Relaxed structures from a DFT study of interstitial W at the 30° Shockley partial in Si (Fd-3m)

They can include metastable forms and reference structures, such as a clean host or a free molecule. Learned potentials proposed many of the starting structures, and made any amorphous part.

The defect in the perfect supercell (Si576W, charge +1, net moment 1 μB), relaxed in r2SCAN:
577
Lattice="20.0042 -18.8602 0 20.0042 18.8602 0 0 0 15.3993" pbc="T T T"
Si 20.005 -16.501 0
Si 22.228 -15.716 0
Si 15.559 -13.359 -0.001
Si 22.226 -13.359 -0.001
Si 17.782 -12.573 0
Si 24.449 -12.574 0.001
Si 11.114 -10.216 -0.001
Si 17.781 -10.216 -0.001
Si 13.337 -9.43 0
Si 20.003 -9.429 -0.001
Si 26.673 -9.424 0.006
Si 13.336 -7.073 0
Si 20.003 -7.072 -0.001
Si 26.666 -7.068 0.003
Si 8.892 -6.287 0
Si 15.558 -6.287 0
Si 22.225 -6.285 0
Si 28.885 -6.279 0.028
Si 8.891 -3.93 0
Si 15.558 -3.93 0
Si 22.225 -3.928 0
Si 28.889 -3.924 0.004
Si 35.57 -3.924 0.004
Si 4.447 -3.144 0
Si 11.114 -3.145 0
Si 17.781 -3.144 0
Si 24.447 -3.141 0
Si 31.112 -3.144 0.008
Si 4.445 -0.787 0
Si 11.113 -0.788 0
Si 17.782 -0.787 0
Si 24.448 -0.784 0
Si 37.788 -0.782 0
Si 0.003 0.002 0
Si 6.668 -0.003 0
Si 13.336 -0.004 0.001
Si 20.004 0 0
Si 26.671 0.002 0
Si 33.342 0.002 0.001
Si 6.666 2.354 0
Si 13.337 2.352 0.002
Si 20.005 2.357 0
Si 26.672 2.359 -0.001
Si 33.341 2.36 -0.001
Si 8.889 3.136 0.001
Si 22.227 3.144 0
Si 28.895 3.145 -0.001
Si 35.564 3.144 0
Si 8.89 5.493 0.005
Si 22.228 5.501 -0.001
Si 28.895 5.502 -0.001
Si 24.45 6.288 0
Si 31.118 6.287 -0.001
Si 11.083 8.61 0.046
Si 24.451 8.645 -0.001
Si 26.674 9.43 0
Si 13.359 11.827 0.048
Si 20.009 11.789 0.002
Si 26.673 11.787 0
Si 22.231 12.575 0
Si 22.229 14.932 0
Si 17.789 15.722 0.001
Si 13.339 9.429 0.087
Si 18.893 -15.716 1.925
Si 18.893 -13.359 1.924
Si 25.56 -13.36 1.925
Si 14.448 -12.573 1.924
Si 21.115 -12.573 1.925
Si 14.448 -10.216 1.924
Si 21.116 -10.216 1.923
Si 27.779 -10.217 1.93
Si 10.003 -9.43 1.924
Si 16.67 -9.43 1.924
Si 23.339 -9.428 1.924
Si 29.992 -9.412 1.946
Si 10.002 -7.073 1.924
Si 16.669 -7.073 1.924
Si 23.333 -7.071 1.926
Si 29.994 -7.063 1.945
Si 12.225 -6.288 1.925
Si 18.892 -6.287 1.924
Si 25.554 -6.284 1.929
Si 32.207 -6.279 1.946
Si 5.557 -3.93 1.925
Si 12.225 -3.93 1.925
Si 18.892 -3.93 1.924
Si 25.558 -3.927 1.925
Si 32.229 -3.924 1.931
Si 7.78 -3.145 1.925
Si 14.447 -3.145 1.925
Si 21.114 -3.143 1.925
Si 27.779 -3.137 1.929
Si 34.453 -3.142 1.927
Si 1.113 -0.784 1.925
Si 7.779 -0.788 1.925
Si 14.448 -0.788 1.926
Si 21.115 -0.785 1.924
Si 27.782 -0.781 1.926
Si 34.453 -0.784 1.925
Si 3.336 0.001 1.925
Si 10.002 -0.004 1.925
Si 16.669 -0.001 1.924
Si 23.337 0.001 1.925
Si 30.006 0 1.924
Si 36.676 0.002 1.925
Si 3.334 2.358 1.925
Si 10.001 2.353 1.926
Si 16.671 2.357 1.923
Si 23.338 2.359 1.924
Si 30.007 2.358 1.923
Si 36.675 2.359 1.925
Si 5.557 3.143 1.925
Si 12.224 3.135 1.927
Si 18.893 3.143 1.924
Si 25.561 3.145 1.924
Si 32.23 3.144 1.925
Si 12.221 5.492 1.93
Si 18.894 5.501 1.924
Si 25.562 5.502 1.924
Si 32.23 5.502 1.924
Si 7.779 6.286 1.927
Si 14.448 6.26 1.923
Si 21.116 6.287 1.924
Si 27.784 6.287 1.924
Si 21.117 8.644 1.923
Si 27.785 8.644 1.924
Si 16.695 9.439 1.921
Si 23.34 9.431 1.924
Si 16.677 11.795 1.928
Si 23.34 11.788 1.925
Si 18.9 12.578 1.927
Si 25.563 12.573 1.925
Si 18.897 14.934 1.926
Si 21.12 15.719 1.925
Si 14.486 8.617 1.955
Si 20.004 -16.502 3.85
Si 22.227 -15.717 3.85
Si 15.559 -13.358 3.849
Si 22.226 -13.359 3.849
Si 17.782 -12.573 3.849
Si 24.449 -12.573 3.85
Si 11.114 -10.216 3.849
Si 17.782 -10.216 3.849
Si 13.336 -9.43 3.849
Si 20.005 -9.429 3.849
Si 13.336 -7.073 3.849
Si 20.002 -7.072 3.85
Si 8.892 -6.287 3.85
Si 15.558 -6.287 3.85
Si 8.891 -3.93 3.85
Si 15.558 -3.93 3.85
Si 22.225 -3.928 3.85
Si 4.447 -3.143 3.85
Si 11.114 -3.145 3.85
Si 17.781 -3.144 3.849
Si 24.447 -3.141 3.85
Si 4.446 -0.786 3.85
Si 17.782 -0.787 3.848
Si 24.449 -0.784 3.849
Si 37.787 -0.784 3.85
Si 0.002 0.001 3.85
Si 6.668 -0.001 3.85
Si 20.004 0 3.849
Si 33.341 0.002 3.85
Si 6.667 2.356 3.85
Si 20.005 2.358 3.849
Si 26.672 2.361 3.85
Si 33.341 2.359 3.849
Si 22.227 3.144 3.849
Si 28.895 3.143 3.849
Si 35.564 3.145 3.85
Si 22.228 5.501 3.849
Si 28.896 5.501 3.849
Si 17.784 6.286 3.85
Si 24.45 6.288 3.849
Si 31.118 6.287 3.849
Si 24.451 8.645 3.848
Si 13.326 9.438 3.845
Si 20.011 9.432 3.849
Si 26.674 9.43 3.849
Si 26.673 11.788 3.85
Si 22.229 14.932 3.85
Si 17.784 15.72 3.85
Si 24.445 -10.216 3.851
Si 26.665 -9.428 3.852
Si 26.665 -7.071 3.853
Si 22.223 -6.285 3.851
Si 28.884 -6.278 3.863
Si 28.891 -3.922 3.853
Si 35.566 -3.925 3.851
Si 31.114 -3.136 3.852
Si 11.113 -0.788 3.85
Si 31.117 -0.78 3.851
Si 13.336 -0.003 3.851
Si 26.67 0.004 3.85
Si 13.336 2.354 3.852
Si 8.89 3.14 3.85
Si 15.559 3.137 3.85
Si 8.888 5.498 3.852
Si 15.563 5.494 3.853
Si 11.109 6.286 3.851
Si 11.108 8.643 3.856
Si 17.79 8.643 3.853
Si 13.335 11.793 3.856
Si 20.008 11.789 3.852
Si 15.558 12.578 3.85
Si 22.23 12.575 3.85
Si 18.893 -15.716 5.774
Si 18.893 -13.359 5.774
Si 25.559 -13.36 5.774
Si 14.448 -12.573 5.774
Si 21.116 -12.573 5.774
Si 14.448 -10.216 5.774
Si 21.114 -10.216 5.775
Si 27.78 -10.217 5.773
Si 10.003 -9.43 5.774
Si 16.67 -9.43 5.774
Si 23.336 -9.429 5.776
Si 30.001 -9.427 5.781
Si 10.003 -7.073 5.774
Si 16.669 -7.073 5.774
Si 23.333 -7.072 5.775
Si 30.004 -7.07 5.779
Si 12.225 -6.288 5.774
Si 18.89 -6.286 5.774
Si 25.554 -6.284 5.776
Si 32.225 -6.281 5.781
Si 5.558 -3.929 5.774
Si 12.225 -3.931 5.774
Si 18.891 -3.929 5.774
Si 25.558 -3.926 5.775
Si 32.229 -3.925 5.773
Si 7.78 -3.144 5.774
Si 14.447 -3.145 5.775
Si 21.113 -3.142 5.774
Si 27.779 -3.137 5.776
Si 34.452 -3.14 5.774
Si 1.112 -0.785 5.774
Si 7.779 -0.787 5.774
Si 14.447 -0.787 5.775
Si 21.115 -0.785 5.774
Si 27.782 -0.781 5.775
Si 34.453 -0.783 5.774
Si 3.335 0 5.774
Si 10.002 -0.002 5.775
Si 16.671 -0.005 5.774
Si 23.337 0.002 5.774
Si 30.005 0.003 5.776
Si 36.676 0.002 5.774
Si 3.334 2.357 5.774
Si 10.001 2.355 5.775
Si 16.674 2.352 5.772
Si 23.338 2.359 5.774
Si 30.006 2.36 5.775
Si 36.675 2.359 5.774
Si 5.556 3.142 5.774
Si 12.223 3.142 5.776
Si 18.894 3.142 5.774
Si 25.56 3.146 5.774
Si 32.229 3.144 5.774
Si 12.222 5.5 5.776
Si 18.896 5.499 5.774
Si 25.561 5.503 5.774
Si 32.23 5.502 5.774
Si 7.777 6.286 5.775
Si 14.444 6.284 5.773
Si 21.118 6.287 5.774
Si 27.784 6.287 5.774
Si 14.453 8.641 5.758
Si 21.122 8.644 5.772
Si 27.784 8.644 5.774
Si 16.672 9.435 5.773
Si 23.343 9.431 5.774
Si 16.671 11.791 5.775
Si 23.34 11.788 5.775
Si 18.894 12.576 5.775
Si 25.563 12.574 5.775
Si 18.895 14.933 5.774
Si 21.118 15.718 5.774
Si 20.005 -16.502 7.699
Si 22.227 -15.716 7.699
Si 15.559 -13.359 7.699
Si 22.227 -13.359 7.699
Si 17.781 -12.573 7.699
Si 24.449 -12.573 7.699
Si 11.114 -10.216 7.699
Si 17.78 -10.216 7.699
Si 24.449 -10.216 7.699
Si 13.337 -9.43 7.699
Si 20.001 -9.429 7.698
Si 26.672 -9.428 7.697
Si 13.336 -7.073 7.699
Si 20.001 -7.072 7.699
Si 26.667 -7.071 7.699
Si 8.892 -6.287 7.699
Si 15.558 -6.287 7.7
Si 22.223 -6.285 7.699
Si 28.886 -6.279 7.695
Si 8.891 -3.93 7.699
Si 15.559 -3.93 7.7
Si 22.224 -3.928 7.699
Si 28.892 -3.923 7.699
Si 35.566 -3.925 7.698
Si 4.447 -3.143 7.699
Si 11.114 -3.145 7.699
Si 17.781 -3.144 7.7
Si 24.445 -3.14 7.698
Si 31.116 -3.143 7.697
Si 4.446 -0.786 7.699
Si 11.114 -0.788 7.699
Si 17.782 -0.786 7.7
Si 24.448 -0.783 7.699
Si 31.119 -0.784 7.699
Si 37.787 -0.784 7.699
Si 0.002 0.001 7.699
Si 6.668 -0.001 7.699
Si 13.335 -0.001 7.7
Si 20.004 0 7.7
Si 26.67 0.004 7.699
Si 33.341 0.001 7.699
Si 6.667 2.356 7.699
Si 13.335 2.357 7.7
Si 20.005 2.358 7.7
Si 26.672 2.361 7.699
Si 33.341 2.359 7.699
Si 8.89 3.141 7.699
Si 15.56 3.134 7.697
Si 22.227 3.144 7.7
Si 28.894 3.146 7.699
Si 35.563 3.144 7.699
Si 8.889 5.498 7.698
Si 15.566 5.489 7.689
Si 22.228 5.501 7.7
Si 28.895 5.503 7.699
Si 11.11 6.286 7.702
Si 17.784 6.285 7.7
Si 24.45 6.288 7.7
Si 31.118 6.287 7.699
Si 11.106 8.642 7.706
Si 17.793 8.642 7.69
Si 24.451 8.645 7.7
Si 13.321 9.441 7.669
Si 20.013 9.432 7.697
Si 26.674 9.43 7.699
Si 13.336 11.796 7.705
Si 20.005 11.789 7.699
Si 26.674 11.787 7.699
Si 15.559 12.578 7.701
Si 22.228 12.575 7.7
Si 22.229 14.932 7.699
Si 17.784 15.719 7.699
Si 14.499 8.605 9.527
Si 18.893 -15.716 9.624
Si 18.892 -13.359 9.624
Si 25.561 -13.36 9.623
Si 14.448 -12.573 9.624
Si 21.115 -12.573 9.623
Si 14.447 -10.216 9.624
Si 21.112 -10.216 9.623
Si 27.787 -10.217 9.62
Si 10.003 -9.43 9.624
Si 16.67 -9.43 9.624
Si 23.333 -9.428 9.62
Si 30.007 -9.413 9.633
Si 10.003 -7.073 9.624
Si 16.669 -7.073 9.624
Si 23.333 -7.071 9.624
Si 29.997 -7.064 9.616
Si 12.225 -6.288 9.624
Si 18.892 -6.287 9.624
Si 25.554 -6.282 9.621
Si 32.214 -6.29 9.632
Si 5.558 -3.929 9.624
Si 12.225 -3.93 9.624
Si 18.892 -3.929 9.624
Si 25.556 -3.925 9.623
Si 32.232 -3.93 9.619
Si 7.78 -3.144 9.624
Si 14.447 -3.145 9.624
Si 21.114 -3.142 9.624
Si 27.778 -3.137 9.621
Si 34.453 -3.143 9.623
Si 1.113 -0.785 9.624
Si 7.779 -0.787 9.624
Si 14.448 -0.788 9.624
Si 21.115 -0.785 9.624
Si 27.781 -0.78 9.623
Si 34.453 -0.785 9.623
Si 3.336 0.001 9.624
Si 10.002 -0.004 9.624
Si 16.67 -0.001 9.625
Si 23.337 0.002 9.624
Si 30.004 0.005 9.62
Si 36.676 0.001 9.624
Si 3.334 2.358 9.624
Si 10.002 2.353 9.623
Si 16.671 2.357 9.625
Si 23.338 2.359 9.624
Si 30.006 2.362 9.623
Si 36.675 2.358 9.624
Si 5.557 3.143 9.624
Si 12.223 3.14 9.627
Si 18.893 3.143 9.625
Si 25.561 3.145 9.624
Si 32.229 3.145 9.623
Si 12.218 5.5 9.627
Si 18.894 5.5 9.626
Si 25.562 5.502 9.624
Si 32.229 5.502 9.624
Si 7.781 6.286 9.623
Si 14.449 6.254 9.621
Si 21.116 6.287 9.625
Si 27.784 6.288 9.624
Si 21.117 8.644 9.624
Si 27.785 8.645 9.624
Si 16.699 9.439 9.621
Si 23.34 9.431 9.624
Si 16.67 11.794 9.626
Si 23.34 11.788 9.624
Si 18.896 12.576 9.626
Si 25.563 12.574 9.624
Si 18.897 14.933 9.623
Si 21.119 15.718 9.624
Si 13.409 9.383 11.435
Si 20.004 -16.503 11.549
Si 22.227 -15.717 11.549
Si 15.559 -13.358 11.549
Si 22.225 -13.36 11.549
Si 17.782 -12.573 11.549
Si 24.448 -12.575 11.547
Si 11.114 -10.216 11.549
Si 17.781 -10.216 11.549
Si 24.439 -10.217 11.546
Si 13.336 -9.43 11.549
Si 20.003 -9.429 11.549
Si 26.658 -9.42 11.526
Si 13.336 -7.073 11.549
Si 20.003 -7.072 11.549
Si 26.665 -7.065 11.547
Si 8.892 -6.287 11.549
Si 15.558 -6.287 11.549
Si 22.224 -6.285 11.549
Si 28.887 -6.279 11.53
Si 8.891 -3.93 11.549
Si 15.558 -3.93 11.549
Si 22.225 -3.928 11.549
Si 28.887 -3.923 11.546
Si 35.567 -3.931 11.544
Si 4.448 -3.143 11.549
Si 11.114 -3.145 11.549
Si 17.781 -3.144 11.549
Si 24.447 -3.141 11.549
Si 31.105 -3.133 11.527
Si 4.447 -0.785 11.549
Si 11.113 -0.788 11.549
Si 17.782 -0.787 11.549
Si 24.448 -0.784 11.549
Si 31.117 -0.775 11.546
Si 37.786 -0.786 11.548
Si 0.001 0 11.549
Si 6.67 0 11.549
Si 13.336 -0.004 11.549
Si 20.004 0 11.549
Si 26.671 0.002 11.549
Si 33.342 0.003 11.547
Si 6.669 2.358 11.548
Si 13.337 2.353 11.549
Si 20.005 2.357 11.549
Si 26.672 2.359 11.549
Si 33.341 2.36 11.549
Si 8.894 3.14 11.548
Si 22.227 3.144 11.549
Si 28.895 3.144 11.549
Si 35.564 3.145 11.549
Si 8.895 5.499 11.544
Si 22.228 5.501 11.549
Si 28.895 5.502 11.549
Si 24.451 6.288 11.549
Si 31.118 6.287 11.549
Si 11.144 8.643 11.532
Si 24.452 8.645 11.548
Si 26.674 9.431 11.549
Si 13.35 11.761 11.53
Si 20.009 11.789 11.548
Si 26.673 11.788 11.549
Si 22.231 12.575 11.549
Si 22.229 14.932 11.549
Si 17.786 15.716 11.547
Si 15.558 3.141 11.551
Si 15.561 5.5 11.556
Si 11.121 6.287 11.566
Si 17.782 6.287 11.552
Si 17.784 8.643 11.555
Si 20.007 9.432 11.55
Si 15.563 12.568 11.565
Si 14.455 8.64 13.437
Si 18.895 -15.715 13.474
Si 18.893 -13.358 13.474
Si 25.553 -13.366 13.473
Si 14.448 -12.573 13.474
Si 21.116 -12.573 13.474
Si 14.448 -10.216 13.474
Si 21.114 -10.216 13.474
Si 27.731 -10.246 13.455
Si 10.003 -9.43 13.474
Si 16.67 -9.43 13.474
Si 23.336 -9.428 13.473
Si 29.921 -9.431 13.522
Si 10.002 -7.073 13.474
Si 16.669 -7.073 13.474
Si 23.337 -7.071 13.474
Si 29.953 -7.036 13.479
Si 12.225 -6.288 13.474
Si 18.891 -6.286 13.474
Si 25.558 -6.282 13.475
Si 32.203 -6.208 13.521
Si 5.558 -3.929 13.474
Si 12.225 -3.93 13.474
Si 18.892 -3.929 13.474
Si 25.557 -3.926 13.474
Si 32.238 -3.871 13.457
Si 7.78 -3.145 13.474
Si 14.447 -3.145 13.474
Si 21.114 -3.142 13.474
Si 27.779 -3.142 13.475
Si 34.477 -3.135 13.473
Si 1.112 -0.785 13.474
Si 7.779 -0.788 13.474
Si 14.448 -0.788 13.474
Si 21.115 -0.785 13.474
Si 27.782 -0.784 13.474
Si 34.455 -0.776 13.473
Si 3.335 -0.001 13.474
Si 10.002 -0.004 13.474
Si 16.67 -0.003 13.474
Si 23.337 0.001 13.474
Si 30.004 0.002 13.474
Si 36.679 0.004 13.474
Si 3.332 2.356 13.474
Si 10 2.353 13.475
Si 16.672 2.354 13.473
Si 23.338 2.359 13.474
Si 30.006 2.36 13.474
Si 36.676 2.361 13.474
Si 5.555 3.138 13.474
Si 12.224 3.13 13.476
Si 18.893 3.142 13.474
Si 25.561 3.145 13.474
Si 32.229 3.144 13.474
Si 12.225 5.484 13.478
Si 18.896 5.499 13.474
Si 25.561 5.502 13.474
Si 32.229 5.502 13.474
Si 7.779 6.259 13.473
Si 14.433 6.284 13.477
Si 21.118 6.287 13.474
Si 27.784 6.287 13.474
Si 21.12 8.644 13.473
Si 27.784 8.645 13.474
Si 16.668 9.447 13.475
Si 23.342 9.431 13.473
W 12.226 10.215 13.467
Si 16.687 11.795 13.477
Si 23.34 11.788 13.474
Si 18.906 12.579 13.475
Si 25.563 12.574 13.474
Si 18.897 14.935 13.474
Si 21.119 15.719 13.474
Si 24.449 -10.217 15.396
Si 31.119 -0.783 15.396
Si 15.559 3.139 15.396
Si 15.563 5.497 15.393
Si 11.117 6.263 15.396
Si 17.783 6.286 15.397
Si 17.786 8.643 15.392
Si 20.008 9.432 15.395
Si 15.582 12.58 15.394
